Relaxed crystal structures

KMo2(P2O7)2 (P-1), relaxed in r2SCAN+U:
{"group": "P-1", "cell": {"a": 4.924, "b": 7.329, "c": 8.145, "alpha": 90.33, "beta": 93.07, "gamma": 105.04}, "sites": [["K", "1a", 0, 0, 0], ["Mo", "1b", 0, 0, 0.5], ["Mo", "1e", 0.5, 0.5, 0], ["P", "2i", 0.0108, 0.6135, 0.7497], ["P", "2i", 0.373, 0.7615, 0.3015], ["O", "2i", 0.0897, 0.7895, 0.6535], ["O", "2i", 0.1475, 0.3539, 0.0981], ["O", "2i", 0.1759, 0.8898, 0.2999], ["O", "2i", 0.1961, 0.5519, 0.3554], ["O", "2i", 0.2697, 0.5461, 0.8038], ["O", "2i", 0.3864, 0.1893, 0.5725], ["O", "2i", 0.4554, 0.74, 0.1238]]}

NaMo2(P2O7)2 (P1), relaxed in r2SCAN+U:
{"group": "P1", "cell": {"a": 4.916, "b": 6.95, "c": 8.427, "alpha": 91.71, "beta": 92.19, "gamma": 106.68}, "sites": [["Na", "1a", 0.0878, 0.0005, 0.0062], ["Mo", "1a", 0.4069, 0.5129, 0.9721], ["Mo", "1a", 0.901, 0.0101, 0.4746], ["P", "1a", 0.2862, 0.7639, 0.2821], ["P", "1a", 0.5148, 0.2517, 0.6672], ["P", "1a", 0.8834, 0.3725, 0.2139], ["P", "1a", 0.9272, 0.6444, 0.7316], ["O", "1a", 0.0217, 0.819, 0.6243], ["O", "1a", 0.045, 0.3201, 0.0758], ["O", "1a", 0.1017, 0.9079, 0.2986], ["O", "1a", 0.1072, 0.5448, 0.3246], ["O", "1a", 0.1692, 0.5616, 0.7755], ["O", "1a", 0.2672, 0.2087, 0.544], ["O", "1a", 0.3619, 0.7651, 0.1088], ["O", "1a", 0.4286, 0.2513, 0.8384], ["O", "1a", 0.5364, 0.8088, 0.4026], ["O", "1a", 0.6467, 0.4581, 0.1655], ["O", "1a", 0.6954, 0.4721, 0.6268], ["O", "1a", 0.6997, 0.11, 0.6467], ["O", "1a", 0.7808, 0.7, 0.8754], ["O", "1a", 0.782, 0.1974, 0.3198]]}
